Relaxed structures from a DFT study of interstitial H near the interface of amorphous ZrO2 on amorphous SiO2

They can include metastable forms and reference structures, such as a clean host or a free molecule. Learned potentials proposed many of the starting structures, and made any amorphous part.

A periodic cell (HO150Si35Zr40, charge -1), relaxed in r2SCAN:
226
Lattice="11 0 0 0 11 0 0 0 24.5741" pbc="T T T"
O 7.041 3.707 0.073
Zr 8.085 7.352 0.145
Si 7.999 2.384 0.195
Zr 3.332 10.798 0.196
O 1.275 3.26 0.546
O 0.782 8.756 0.535
O 7.03 1.264 0.91
Zr 4.361 7.619 0.901
O 9.321 2.805 1.067
O 1.662 0.31 1.213
Zr 10.634 4.629 1.175
O 6.288 7.986 1.247
O 9.062 8.733 1.41
Zr 10.823 10.438 1.38
O 8.756 5.834 1.479
Zr 7.275 10.087 1.494
O 4.002 0.896 1.864
O 3.4 9.257 1.928
O 9.012 0.157 2.021
Zr 2.252 2.126 2.112
O 0.663 5.898 2.304
O 4.17 3.38 2.538
O 3.486 6.706 2.482
Zr 5.683 1.973 2.732
O 0.2 1.427 2.87
O 7.407 3.025 2.985
O 0.244 9.178 3.006
O 5.869 10.805 2.954
Zr 9.289 1.911 3.147
O 9.844 4.137 3.242
Zr 7.899 5.017 3.222
Zr 1.716 7.699 3.254
O 7.56 9.116 3.324
Zr 9.387 8.289 3.445
O 1.573 3.493 3.462
Zr 3.761 10.458 3.543
Zr 4.001 5.087 3.725
O 5.975 5.512 3.682
O 2.579 1.024 3.958
O 8.412 6.655 4.336
O 8.235 0.605 4.428
Zr 0.407 5.044 4.379
O 10.992 7.171 4.478
O 2.765 8.798 4.548
O 2.235 6.01 4.623
O 5.397 1.721 4.675
Zr 6.749 10.084 4.903
Zr 1.205 2.027 5.094
O 10.078 2.328 5.199
O 4.756 10.173 5.252
O 3.903 3.894 5.394
O 9.301 9.11 5.358
O 7.646 4.414 5.455
O 6.218 8.156 5.531
O 0.377 0.162 5.71
O 4.479 6.314 5.666
Zr 6.552 6.195 5.828
O 1.299 3.927 5.898
Zr 9.303 0.332 6.136
O 10.2 5.338 6.051
Zr 9.906 7.345 6.336
Zr 4.2 8.39 6.274
Zr 4.546 2.234 6.44
Zr 9.093 3.631 6.59
O 2.495 1.667 6.711
Zr 2.807 5.186 6.708
O 7.383 10.621 6.775
O 8.102 6.827 7.12
O 8.496 1.809 7.246
Zr 0.995 10.081 7.247
O 0.561 8.057 7.267
O 2.938 9.788 7.326
O 4.963 0.562 7.588
O 3.209 7.025 7.64
O 6.057 2.855 7.68
O 9.943 10.302 7.839
O 5.885 5.728 8.037
O 5.159 8.718 8.02
O 0.082 2.964 8.129
O 3.521 3.729 8.051
O 1.246 5.492 8.128
Zr 6.859 0.934 8.287
O 8.925 4.348 8.414
Zr 1.894 2.254 8.642
O 1.095 0.351 8.821
Zr 7.781 6.061 9.037
Zr 1.695 7.323 9.078
Zr 4.062 10.38 9.055
Zr 10.808 4.611 9.329
O 9.759 6.546 9.341
Zr 5.261 4.003 9.389
Zr 4.819 7.315 9.482
O 3.45 1.34 9.641
O 3.16 8.656 9.731
O 6.101 10.463 9.699
O 8.468 0.986 9.751
Zr 10.216 10.674 9.838
O 6.926 7.634 9.901
O 0.42 8.85 9.861
O 3.212 6.14 10.106
O 5.997 2.181 10.246
O 7.163 4.44 10.18
O 1.405 3.495 10.433
H 5.389 5.686 10.37
O 0.814 6.105 10.691
Zr 8.025 2.708 10.79
O 9.047 9.261 10.839
O 9.832 3.649 10.987
O 4.014 3.769 11.097
Zr 10.315 7.58 11.096
Zr 7.031 9.366 11.106
O 10.85 0.89 11.234
O 5.08 8.355 11.448
O 3.921 10.656 11.471
Zr 4.225 1.748 11.552
Zr 2.496 5.082 11.64
Zr 0.257 2.6 12.04
O 8.85 6.582 12.116
O 7.254 10.898 12.339
Si 4.169 9.345 12.372
O 2.383 1.955 12.529
O 7.91 2.385 12.711
O 0.37 7.723 12.758
O 5.43 1.645 13.119
O 0.932 4.354 13.193
O 3.412 5.896 13.238
O 7.21 8.213 13.209
O 2.893 8.716 13.15
Si 6.97 1.178 13.273
Si 8.325 7.048 13.543
O 5.163 9.746 13.631
O 0.306 1.864 13.932
Si 1.853 1.453 14.008
O 2.029 10.886 14.183
Si 0.038 7.571 14.313
O 7.648 5.883 14.434
Si 6.106 8.664 14.359
O 9.582 4.163 14.49
O 9.434 7.796 14.473
Si 2.287 9.355 14.522
Si 0.179 4.566 14.643
Si 4.263 6.035 14.588
O 5.294 7.306 14.63
O 7.373 0.869 14.806
O 5.024 4.612 14.828
O 0.382 6.138 14.948
O 2.761 2.211 15.091
O 0.93 8.683 15.067
Si 8.353 4.764 15.375
O 6.975 9.354 15.548
O 3.35 9.264 15.743
O 0.643 3.842 16.015
O 7.179 3.802 15.982
O 3.422 6.276 15.977
Si 7.608 10.817 15.98
Si 5.56 3.905 16.187
O 4.908 2.446 16.493
O 9.163 10.873 16.467
Si 3.354 2.001 16.574
O 9.101 5.442 16.637
O 3.054 0.501 17.061
O 0.261 1.406 17.07
Si 3.326 9.931 17.209
O 6.811 0.281 17.303
Si 0.848 2.924 17.318
O 5.027 4.812 17.446
Si 4.166 6.2 17.42
O 2.451 2.903 17.579
Si 9.953 0.64 17.666
O 5.29 7.343 17.657
O 4.736 9.839 17.912
Si 8.917 5.723 18.203
O 2.335 9.091 18.17
O 9.098 1.808 18.437
O 7.61 6.575 18.436
Si 6.122 10.378 18.428
O 3.067 6.496 18.575
O 0.119 3.458 18.672
O 10.188 6.552 18.734
Si 6.412 7.526 18.808
O 6.971 9.046 18.787
O 10.308 10.567 18.83
O 8.683 4.345 19.005
Si 9.649 3.093 19.271
Si 2.576 7.904 19.256
O 5.905 0.261 19.744
O 1.189 7.649 19.976
Si 10.656 7.237 20.112
O 5.874 7.107 20.278
Si 9.831 10.198 20.339
O 3.635 8.402 20.396
O 9.825 8.588 20.465
O 8.347 10.747 20.664
Si 6.954 0.514 20.929
O 9.643 2.842 20.882
O 7.163 2.099 21.024
O 10.494 6.154 21.309
Si 4.7 7.564 21.297
O 10.843 10.915 21.381
Si 8.333 2.854 21.845
O 3.908 6.29 21.894
O 7.801 4.333 22.205
O 6.268 10.986 22.285
O 5.4 8.495 22.446
Si 0.401 0.348 22.831
O 0.981 1.88 22.786
O 1.065 7.499 22.825
O 2.59 4.12 22.944
O 5.197 4.244 22.866
Si 10.7 6.573 22.867
Si 3.863 5.153 23.067
O 1.69 10.286 23.109
Si 6.139 9.708 23.237
O 8.53 2.053 23.251
O 9.46 7.462 23.334
Si 6.685 4.643 23.355
Si 2 2.794 23.684
Si 1.586 8.703 23.74
O 6.771 6.179 23.758
O 10.803 5.329 23.902
O 3.182 8.653 24.044
O 7.533 9.336 23.961
O 10.421 0.074 24.056
O 3.172 1.778 24.167
O 3.907 5.934 24.473
O 5.294 10.172 24.563

A periodic cell (HO150Si35Zr40, charge -1), relaxed in r2SCAN:
226
Lattice="11 0 0 0 11 0 0 0 24.5741" pbc="T T T"
O 7.005 3.701 0.053
Zr 8.057 7.355 0.129
Si 7.976 2.393 0.177
Zr 3.297 10.807 0.198
O 1.226 3.275 0.528
O 0.737 8.769 0.505
O 7.021 1.277 0.923
Zr 4.328 7.621 0.892
O 9.292 2.818 1.056
O 1.626 0.332 1.219
Zr 10.617 4.646 1.177
O 6.254 7.999 1.21
O 9.048 8.74 1.387
Zr 10.799 10.438 1.351
O 8.721 5.868 1.508
Zr 7.257 10.092 1.486
O 3.986 0.907 1.854
O 3.368 9.27 1.929
O 9.004 0.158 2.017
Zr 2.244 2.158 2.085
O 0.642 5.924 2.295
O 4.17 3.397 2.505
O 3.49 6.716 2.493
Zr 5.671 1.978 2.702
O 0.175 1.472 2.909
O 5.845 10.786 2.942
O 7.382 3.056 2.999
O 0.233 9.184 2.984
Zr 9.243 1.924 3.139
O 9.833 4.151 3.239
Zr 7.896 5.038 3.256
Zr 1.719 7.716 3.26
O 7.529 9.088 3.294
O 1.555 3.528 3.414
Zr 9.374 8.301 3.414
Zr 3.759 10.48 3.539
Zr 4.01 5.073 3.735
O 5.984 5.519 3.717
O 2.564 1.041 3.937
O 8.17 0.62 4.395
Zr 0.389 5.065 4.367
O 8.431 6.672 4.383
O 10.993 7.193 4.466
O 5.329 1.689 4.622
O 2.239 5.993 4.607
O 2.763 8.818 4.552
Zr 6.738 10.061 4.891
Zr 1.125 2.012 5.018
O 10.001 2.353 5.213
O 3.836 3.825 5.339
O 9.218 9.143 5.321
O 4.736 10.19 5.276
O 7.685 4.433 5.528
O 6.202 8.143 5.548
O 0.273 0.158 5.6
O 4.526 6.227 5.742
O 1.251 3.898 5.861
Zr 6.571 6.18 5.892
Zr 9.224 0.377 6.125
O 10.204 5.37 6.083
Zr 9.857 7.387 6.286
Zr 4.191 8.385 6.274
Zr 4.406 2.115 6.375
O 2.35 1.505 6.676
Zr 9.145 3.656 6.673
Zr 2.756 5.16 6.671
O 7.333 10.648 6.762
O 8.412 1.864 7.239
O 8.123 6.855 7.193
O 2.876 7.142 7.234
O 0.422 8.219 7.227
Zr 0.975 10.238 7.204
O 2.877 9.729 7.486
O 4.897 0.516 7.64
O 5.927 2.843 7.572
O 9.947 10.456 7.833
O 3.438 3.553 7.911
O 0.06 3.027 8.114
O 1.23 5.515 8.068
O 5.98 5.708 8.097
O 5.085 8.602 8.091
Zr 6.807 0.984 8.309
O 8.861 4.256 8.601
Zr 1.877 2.256 8.664
O 1.073 0.401 8.849
Zr 1.66 7.444 8.826
Zr 7.869 6.067 9.104
Zr 4.07 10.324 9.119
Zr 5.186 3.987 9.189
Zr 10.899 4.632 9.368
O 9.883 6.528 9.38
O 3.689 5.674 9.479
O 3.451 1.339 9.643
Zr 4.905 7.289 9.67
O 6.135 10.462 9.677
O 8.464 1.094 9.757
O 3.195 8.418 9.805
O 0.472 8.931 9.807
Zr 10.229 10.79 9.859
O 6.967 7.588 10.005
O 6.041 2.222 10.096
O 6.899 4.634 10.277
O 1.465 3.547 10.387
O 1.162 6.264 10.569
Zr 8.044 2.904 10.688
O 9.161 9.29 10.855
O 9.882 3.775 11.039
O 4.133 3.783 11.1
Zr 10.489 7.626 11.081
Zr 7.14 9.416 11.093
O 10.869 1.029 11.202
O 5.182 8.571 11.438
Zr 4.23 1.787 11.533
Zr 2.877 5.324 11.475
H 4.389 6.456 11.473
O 3.849 10.691 11.464
O 8.912 6.639 11.989
Zr 0.341 2.731 12.093
O 7.318 10.902 12.346
Si 4.202 9.431 12.403
O 2.439 2.015 12.557
O 7.931 2.426 12.58
O 0.462 7.547 12.783
O 5.483 1.653 13.048
O 7.224 8.216 13.131
O 2.949 8.7 13.134
Si 7.033 1.226 13.216
O 0.783 4.339 13.355
O 3.289 5.837 13.398
Si 8.348 7.042 13.424
O 5.181 9.806 13.671
O 0.331 1.778 13.902
Si 1.884 1.439 14.007
O 2.154 10.878 14.135
O 7.653 5.849 14.267
Si 0.053 7.525 14.331
Si 6.143 8.674 14.307
O 9.446 7.775 14.375
Si 2.305 9.338 14.496
Si 4.26 6.062 14.648
O 5.309 7.326 14.565
O 7.435 0.929 14.758
O 9.556 4.185 14.801
Si 0.152 4.585 14.822
O 5.029 4.645 14.892
O 0.904 8.725 14.995
O 2.746 2.178 15.141
O 0.353 6.166 15.133
Si 8.265 4.905 15.441
O 7.054 9.363 15.461
O 3.317 9.197 15.75
Si 7.639 10.837 15.91
O 7.162 3.878 16.051
O 3.535 6.363 16.09
O 0.683 3.844 16.165
Si 5.548 3.903 16.235
O 9.182 10.872 16.434
O 4.958 2.411 16.453
Si 3.417 1.954 16.584
O 8.743 5.862 16.662
O 3.233 0.443 17.077
O 0.325 1.338 17.079
O 6.776 0.239 17.216
Si 3.382 9.863 17.21
Si 0.925 2.842 17.395
O 4.962 4.709 17.533
Si 4.319 6.205 17.5
Si 9.995 0.585 17.646
O 2.526 2.805 17.638
O 5.647 7.128 17.652
O 4.812 9.603 17.86
O 2.354 9.145 18.229
Si 8.941 5.775 18.25
Si 6.167 10.283 18.344
O 9.14 1.728 18.443
O 10.325 6.479 18.684
O 3.3 6.644 18.675
O 7.113 9.019 18.713
O 0.227 3.302 18.789
O 8.801 4.258 18.753
O 10.325 10.487 18.793
Si 6.561 7.509 18.929
O 7.811 6.55 19.054
Si 9.694 3.03 19.246
Si 2.627 7.979 19.328
O 5.918 0.162 19.662
O 1.244 7.586 19.979
Si 10.707 7.189 20.083
O 5.804 7.285 20.332
Si 9.842 10.149 20.306
O 9.875 8.54 20.436
O 3.564 8.535 20.547
O 8.353 10.687 20.641
Si 6.945 0.44 20.865
O 9.578 2.866 20.86
O 7.131 2.029 20.975
O 10.499 6.126 21.296
O 10.831 10.904 21.35
Si 4.635 7.636 21.374
Si 8.263 2.826 21.809
O 3.863 6.313 21.893
O 7.706 4.298 22.154
O 6.233 10.924 22.213
O 5.349 8.462 22.587
Si 0.375 0.354 22.801
O 0.953 1.888 22.759
Si 10.664 6.582 22.848
O 1.029 7.514 22.808
O 2.537 4.137 22.93
O 5.137 4.253 22.869
Si 3.809 5.17 23.058
O 1.668 10.302 23.095
O 8.479 2.048 23.228
Si 6.635 4.633 23.336
O 9.411 7.467 23.293
Si 6.114 9.725 23.259
Si 1.955 2.807 23.669
O 6.759 6.163 23.749
Si 1.552 8.719 23.719
O 10.759 5.358 23.909
O 10.396 0.088 24.029
O 7.517 9.368 23.972
O 3.143 8.672 24.052
O 3.123 1.804 24.186
O 3.853 5.944 24.468
O 5.277 10.248 24.565

A periodic cell (HO150Si35Zr40, charge -1), relaxed in r2SCAN:
226
Lattice="11 0 0 0 11 0 0 0 24.5741" pbc="T T T"
O 7.045 3.719 0.099
Zr 8.068 7.374 0.144
Si 8.002 2.397 0.216
Zr 3.32 10.806 0.212
O 1.267 3.287 0.549
O 0.771 8.758 0.535
O 7.029 1.276 0.926
Zr 4.339 7.611 0.911
O 9.318 2.82 1.096
O 1.637 0.324 1.231
Zr 10.632 4.64 1.188
O 6.26 8.015 1.233
O 9.047 8.752 1.403
Zr 10.807 10.435 1.373
O 8.74 5.879 1.522
Zr 7.258 10.102 1.495
O 3.985 0.901 1.881
O 3.389 9.263 1.937
O 9.009 0.165 2.026
Zr 2.238 2.142 2.122
O 0.658 5.907 2.313
O 4.162 3.38 2.545
O 3.468 6.698 2.497
Zr 5.668 1.969 2.751
O 0.188 1.463 2.91
O 7.391 3.033 3.009
O 0.217 9.169 3.007
O 5.846 10.794 2.957
Zr 9.266 1.914 3.167
Zr 7.889 5.017 3.241
O 9.83 4.152 3.259
Zr 1.686 7.689 3.262
O 7.533 9.104 3.315
Zr 9.356 8.284 3.434
O 1.568 3.52 3.463
Zr 3.744 10.466 3.552
Zr 3.975 5.07 3.75
O 5.962 5.494 3.698
O 2.558 1.027 3.969
O 8.188 0.6 4.416
Zr 0.382 5.044 4.401
O 8.376 6.655 4.395
O 10.948 7.159 4.472
O 2.212 6.012 4.649
O 2.732 8.795 4.564
O 5.344 1.687 4.676
Zr 6.72 10.066 4.915
Zr 1.155 2.011 5.091
O 10.019 2.337 5.23
O 9.239 9.105 5.348
O 4.72 10.157 5.272
O 3.84 3.84 5.388
O 7.645 4.403 5.503
O 6.18 8.129 5.528
O 0.292 0.151 5.642
O 4.485 6.245 5.691
Zr 6.547 6.171 5.834
O 1.245 3.912 5.9
Zr 9.223 0.349 6.145
O 10.175 5.34 6.1
Zr 9.823 7.338 6.32
Zr 4.161 8.348 6.251
Zr 4.44 2.157 6.439
O 2.403 1.598 6.717
Zr 9.091 3.627 6.663
Zr 2.767 5.129 6.721
O 7.329 10.624 6.775
O 8.395 1.827 7.239
O 8.061 6.784 7.178
O 0.494 8.055 7.219
Zr 0.94 10.093 7.176
O 2.865 9.678 7.398
O 4.903 0.521 7.629
O 3.181 6.991 7.594
O 5.924 2.86 7.666
O 9.914 10.323 7.821
O 3.42 3.636 8.041
O 5.124 8.689 8.005
O 0.036 2.985 8.124
O 1.243 5.497 8.125
O 5.846 5.722 8.184
Zr 6.793 0.976 8.351
O 8.819 4.237 8.557
O 1.064 0.322 8.747
Zr 1.831 2.204 8.748
Zr 1.661 7.38 8.935
Zr 7.803 6.003 9.108
Zr 4.013 10.338 9.083
Zr 5.142 3.933 9.383
Zr 10.833 4.588 9.374
O 9.806 6.494 9.388
Zr 4.892 7.317 9.464
O 8.489 1.067 9.744
O 3.426 1.286 9.674
O 6.066 10.415 9.706
O 3.187 8.476 9.775
O 0.429 8.888 9.774
Zr 10.199 10.753 9.815
O 6.939 7.586 9.943
O 6.04 2.151 10.128
O 3.767 5.729 10.068
O 6.887 4.595 10.334
O 1.38 3.527 10.401
O 1.071 6.226 10.65
Zr 7.994 2.814 10.817
O 9.087 9.281 10.822
O 0.101 0.975 11.049
O 9.771 3.812 11.019
Zr 10.406 7.634 11.072
Zr 7.059 9.375 11.129
O 4.043 3.581 11.178
O 3.831 10.519 11.424
O 5.11 8.277 11.456
Zr 2.555 4.937 11.588
Zr 4.183 1.599 11.67
O 8.952 6.621 12.116
O 7.266 10.971 12.217
Zr 10.848 2.471 12.256
H 6.914 2.864 12.448
Si 4.164 9.248 12.358
O 8.812 1.904 12.527
O 2.381 1.884 12.571
O 0.375 7.873 12.759
Si 7.184 1.345 13.1
O 5.494 1.496 13.111
O 0.893 4.202 13.174
O 3.42 5.835 13.19
O 7.277 8.238 13.178
O 2.944 8.621 13.225
Si 8.393 7.077 13.533
O 5.189 9.738 13.552
Si 1.857 1.401 14.034
O 0.283 1.698 14.062
O 2.128 10.841 14.214
Si 0.079 7.605 14.309
Si 6.142 8.691 14.305
O 7.699 5.902 14.403
O 9.589 4.141 14.489
Si 4.288 6.048 14.526
O 9.476 7.81 14.505
Si 0.197 4.547 14.621
O 5.337 7.316 14.553
Si 2.36 9.316 14.581
O 7.531 1.012 14.671
O 5.058 4.634 14.794
O 0.426 6.125 14.828
O 2.735 2.216 15.11
O 0.999 8.645 15.128
Si 8.373 4.786 15.37
O 7.008 9.459 15.441
O 3.424 9.26 15.806
O 3.458 6.321 15.919
Si 7.614 10.944 15.86
O 7.193 3.832 15.97
O 0.642 3.875 16.024
Si 5.572 3.946 16.169
O 4.899 2.505 16.491
O 9.128 10.945 16.474
Si 3.354 2.036 16.581
O 9.121 5.465 16.628
O 6.708 0.367 17.133
O 3.09 0.531 17.077
O 0.257 1.438 17.093
Si 0.847 2.954 17.327
Si 3.35 9.965 17.256
O 5.059 4.881 17.412
Si 4.213 6.276 17.359
O 2.448 2.931 17.593
O 5.349 7.415 17.564
Si 9.942 0.676 17.672
O 4.728 9.871 18.026
Si 8.921 5.749 18.196
O 2.322 9.148 18.201
Si 6.161 10.462 18.337
O 7.632 6.628 18.425
O 9.09 1.832 18.467
O 3.131 6.577 18.529
O 7.05 9.136 18.646
O 0.11 3.497 18.674
O 10.201 6.556 18.732
Si 6.452 7.627 18.732
O 10.304 10.585 18.817
O 8.669 4.373 18.999
Si 9.645 3.129 19.282
Si 2.587 7.939 19.256
O 6.026 0.357 19.652
O 1.212 7.606 19.965
Si 10.673 7.235 20.11
O 5.89 7.258 20.21
Si 9.862 10.21 20.333
O 3.605 8.431 20.433
O 9.867 8.6 20.46
O 8.388 10.754 20.698
Si 6.997 0.534 20.908
O 9.656 2.891 20.897
O 7.192 2.117 21.059
O 10.488 6.162 21.316
Si 4.716 7.598 21.275
O 10.884 10.929 21.367
O 3.977 6.275 21.847
Si 8.355 2.881 21.871
O 7.811 4.355 22.234
O 6.249 10.968 22.216
O 5.396 8.489 22.466
Si 0.41 0.36 22.83
O 0.984 1.895 22.795
O 1.054 7.513 22.825
O 2.595 4.13 22.933
O 5.203 4.233 22.887
Si 10.685 6.59 22.872
Si 3.875 5.161 23.042
O 1.698 10.299 23.124
Si 6.128 9.729 23.221
O 8.552 2.078 23.277
O 9.442 7.478 23.331
Si 6.684 4.647 23.378
Si 2 2.814 23.691
Si 1.582 8.712 23.744
O 6.757 6.182 23.783
O 10.782 5.354 23.919
O 10.42 0.075 24.045
O 7.518 9.363 23.96
O 3.175 8.66 24.059
O 3.16 1.797 24.198
O 3.89 5.954 24.443
O 5.283 10.232 24.533

A periodic cell (HO150Si35Zr40, charge +1), relaxed in r2SCAN:
226
Lattice="11 0 0 0 11 0 0 0 24.5741" pbc="T T T"
O 7.028 3.64 0.122
Zr 8.03 7.355 0.107
Si 8.03 2.338 0.174
Zr 3.229 10.717 0.253
O 0.732 8.602 0.498
O 1.167 3.27 0.575
O 7.074 1.195 0.895
Zr 4.327 7.57 0.906
O 9.338 2.779 1.061
Zr 10.602 4.675 1.157
O 8.716 5.741 1.319
O 6.243 8.029 1.283
Zr 10.748 10.227 1.285
O 1.522 0.237 1.351
O 9.024 8.653 1.484
Zr 7.305 10.063 1.543
O 3.938 0.833 1.88
O 3.37 9.23 1.926
O 9.097 0.149 2.07
Zr 2.225 2.132 2.093
O 4.165 3.301 2.401
O 0.538 5.984 2.394
O 3.401 6.681 2.49
Zr 5.681 1.915 2.597
O 7.407 2.939 2.93
O 5.863 10.798 2.927
Zr 7.781 4.938 2.979
O 0.276 1.709 3.09
O 0.214 9.105 3.05
Zr 9.312 1.937 3.172
O 9.785 4.176 3.236
Zr 1.688 7.664 3.305
O 1.778 3.698 3.43
O 7.636 9.232 3.439
O 5.85 5.437 3.463
Zr 3.714 10.469 3.546
Zr 3.818 4.947 3.588
Zr 9.393 8.287 3.633
O 2.634 1.108 4.019
O 8.245 6.606 4.098
Zr 0.291 5.089 4.433
O 8.31 0.635 4.504
O 5.487 1.72 4.6
O 2.782 8.808 4.554
O 2.192 6.04 4.665
O 10.921 7.146 4.702
Zr 6.742 10.229 4.938
Zr 1.167 2.123 5.064
O 4.74 10.27 5.249
O 9.968 2.487 5.328
O 7.46 4.384 5.301
O 3.903 3.934 5.371
Zr 6.571 6.299 5.46
O 6.231 8.283 5.498
O 9.263 8.954 5.625
O 0.319 0.272 5.676
O 4.551 6.348 5.693
O 1.256 3.982 5.896
O 10.074 5.305 6.187
Zr 4.23 8.435 6.224
Zr 9.29 0.502 6.267
Zr 4.526 2.212 6.262
Zr 8.789 3.761 6.584
O 2.492 1.728 6.688
Zr 2.807 5.279 6.65
Zr 9.865 7.304 6.686
O 7.415 10.694 6.845
O 7.871 6.543 7.113
O 2.988 9.833 7.16
Zr 1.095 10.252 7.191
O 8.431 1.922 7.377
O 0.576 8.265 7.372
O 4.913 0.668 7.595
O 5.992 2.935 7.616
O 3.228 7.088 7.648
O 3.445 3.839 8.042
O 1.205 5.613 8.005
O 5.104 8.854 8.016
O 10.174 10.636 7.987
O 0.169 2.906 8.312
Zr 6.799 0.983 8.372
O 8.813 4.277 8.62
O 5.606 5.737 8.608
Zr 2.029 2.354 8.668
O 1.748 0.302 8.858
O 9.715 6.775 9.03
Zr 1.67 7.42 9.022
Zr 3.882 10.536 8.971
Zr 10.811 4.646 9.221
Zr 7.693 6.074 9.206
Zr 5.178 3.815 9.304
Zr 4.769 7.483 9.431
O 3.078 8.8 9.656
O 5.987 10.557 9.711
O 8.485 0.974 9.832
O 3.716 1.831 9.766
O 6.833 7.751 9.834
O 0.399 8.886 10.05
Zr 10.178 10.717 9.982
O 6.171 2.195 10.164
O 3.21 6.323 10.294
O 6.915 4.543 10.382
O 0.682 6.161 10.441
O 1.53 3.715 10.563
Zr 8.121 2.881 10.665
O 9.011 9.254 10.86
O 9.931 3.809 10.999
O 0.075 1.021 11.098
Zr 10.308 7.571 11.081
Zr 6.976 9.469 11.05
O 4.21 3.997 11.425
O 5.021 8.456 11.396
O 8.566 6.431 11.514
O 3.904 10.781 11.527
Zr 4.227 1.788 11.74
Zr 2.243 5.468 11.802
Zr 0.325 2.72 12.036
H 4.853 4.4 12.029
Si 4.157 9.421 12.371
O 7.29 10.886 12.379
O 2.412 1.993 12.625
O 8.122 2.371 12.559
O 0.835 7.052 12.584
Si 8.231 6.863 13.033
O 7.158 8.099 12.987
O 5.625 1.784 13.115
O 2.833 8.828 13.066
Si 7.156 1.243 13.23
O 0.916 4.383 13.341
O 3.429 6.033 13.349
O 9.626 7.633 13.465
O 5.181 9.706 13.634
O 0.27 1.947 13.929
Si 0.155 7.327 14.027
Si 1.795 1.491 14.08
O 7.762 5.759 14.084
O 1.898 10.919 14.221
Si 6.219 8.636 14.264
Si 2.163 9.376 14.443
O 9.589 4.081 14.744
Si 4.314 6.103 14.684
O 5.439 7.3 14.698
O 0.749 8.65 14.695
O 7.574 0.946 14.761
Si 0.169 4.503 14.812
O 5.002 4.629 14.836
O 0.202 6.121 15.062
O 2.738 2.183 15.167
Si 8.302 4.854 15.345
O 7.24 9.349 15.3
O 3.127 9.171 15.707
O 7.163 3.862 15.929
Si 7.804 10.802 15.86
O 3.532 6.347 16.096
O 0.732 3.867 16.179
Si 5.555 3.87 16.172
O 4.979 2.372 16.406
O 9.351 10.83 16.363
O 8.737 5.862 16.538
Si 3.435 1.932 16.603
O 3.204 0.42 17.069
O 0.404 1.355 17.064
O 6.981 0.148 17.197
Si 3.406 9.836 17.151
Si 0.977 2.855 17.424
O 4.992 4.675 17.475
Si 4.278 6.138 17.531
O 4.932 9.638 17.548
Si 10.086 0.567 17.619
O 2.581 2.821 17.656
O 5.537 7.121 17.762
Si 8.941 5.758 18.143
O 2.508 9.083 18.252
Si 6.22 10.238 18.27
O 9.198 1.696 18.394
O 8.839 4.221 18.584
O 10.303 6.485 18.612
O 3.215 6.496 18.693
O 0.255 3.298 18.804
O 7.066 8.95 18.768
O 10.407 10.473 18.771
O 7.781 6.468 18.957
Si 6.536 7.437 18.988
Si 9.699 3.02 19.196
Si 2.647 7.889 19.341
O 5.917 0.148 19.562
O 1.21 7.611 19.937
Si 10.679 7.181 20.027
Si 9.854 10.133 20.263
O 5.871 7.16 20.429
O 9.83 8.522 20.381
O 8.374 10.719 20.541
O 3.611 8.398 20.556
Si 6.933 0.403 20.791
O 9.507 2.899 20.805
O 7.084 1.992 20.988
O 10.464 6.111 21.238
O 10.836 10.846 21.348
Si 4.669 7.528 21.432
Si 8.222 2.809 21.793
O 3.881 6.218 21.957
O 6.247 10.801 22.116
O 7.655 4.267 22.199
O 1.002 7.494 22.731
O 5.354 8.377 22.652
Si 0.344 0.285 22.81
O 0.9 1.827 22.816
Si 10.647 6.546 22.795
O 2.515 4.061 22.975
O 5.115 4.154 22.984
Si 3.791 5.084 23.127
O 8.503 2.034 23.211
O 1.645 10.245 23.152
O 9.386 7.41 23.279
Si 6.088 9.7 23.255
Si 6.612 4.575 23.411
Si 1.887 2.764 23.724
Si 1.55 8.629 23.702
O 6.698 6.108 23.846
O 10.81 5.344 23.876
O 7.486 9.367 24.017
O 10.342 10.964 24.012
O 3.129 8.588 24.064
O 3.01 1.759 24.334
O 3.818 5.872 24.534
O 5.199 10.279 24.493
